Computed properties of RbAlSbH (P63mc)

RbAlSbH was modelled from RbAlPH (P63mc; itself a constructed crystal) by replacing P by Sb.

Structure relaxed by HSE06 in the program VASP. Also run on that structure: HLE17 (VASP). Relaxed separately: r2SCAN (VASP) and the machine-learned potential PET-OMAD-S.

Computing times, on virtual CPUs of a shared AMD EPYC server
Method | k-points | One run
HSE06 (VASP) | 3×3×1 | 2.4 min on 1 CPU
r2SCAN (VASP) | 7×7×2 | 2.7 min on 1 CPU
HLE17 (VASP) | 7×7×2 | 18 min on 1 CPU
revTPSS (VASP) | 7×7×2 | 6.7 min on 1 CPU
HSEsol (VASP) | 5×5×2 | 4.3 min on 16 CPUs
PET-OMAD-S | n/a | under 1 s on 1 CPU
One run is the wall time to compute the 8-atom cell from scratch, at fixed geometry with those k-points, plus any analysis of its bands, orbitals and charges, which differs between methods. Semilocal runs correct the energies, forces and stresses of HSE06 (VASP) and HSEsol (VASP) for a coarse k-mesh, and a single run's time leaves them out.

Spin-orbit coupling is left out of the properties listed below, though the crystal holds Sb. HLE17 is the meta-GGA TPSS with its exchange raised by a quarter and its correlation halved, for band gaps. The HSE06 k-mesh is coarse, which can put its gap about 0.1 eV off.

Band gap (eV): HSE06 gives 2.42, r2SCAN gives 2.03, HLE17 gives 2.04
Formation energy (eV/atom): HSE06 gives −0.420, r2SCAN gives −0.458, PET-OMAD-S gives −0.343
Volume per atom (Å³): HSE06 gives 27.62, r2SCAN gives 27.61, PET-OMAD-S gives 26.63
Bulk modulus (GPa): HSE06 gives 28, r2SCAN gives 29, PET-OMAD-S gives 27
Harmonic-mean electron mass (m_e): r2SCAN gives 0.364, HLE17 gives 0.155
Harmonic-mean hole mass (m_e): r2SCAN gives 0.28, HLE17 gives 0.30
Shear modulus (GPa): HSE06 gives 19, r2SCAN gives 19, PET-OMAD-S gives 17

In HSE06 the gap is indirect; the valence edge is mainly Sb p.

At 0 K, PBEsol in the program VASP finds no imaginary vibration at the zone centre.

data_RbAlSbH
_symmetry_space_group_name_H-M 'P63mc'
_symmetry_Int_Tables_number 186
_cell_length_a 4.405
_cell_length_b 4.405
_cell_length_c 13.149
_cell_angle_alpha 90
_cell_angle_beta 90
_cell_angle_gamma 120
loop_
_atom_site_label
_atom_site_fract_x
_atom_site_fract_y
_atom_site_fract_z
H1 0 0 0.1072
Al1 0 0 0.2332
Sb1 0.3333 0.6667 0.3015
Rb1 0.3333 0.6667 0.0092

Rb has 3 H at 2.85 Å; Al has 1 H at 1.66 and 3 Sb at 2.70 Å.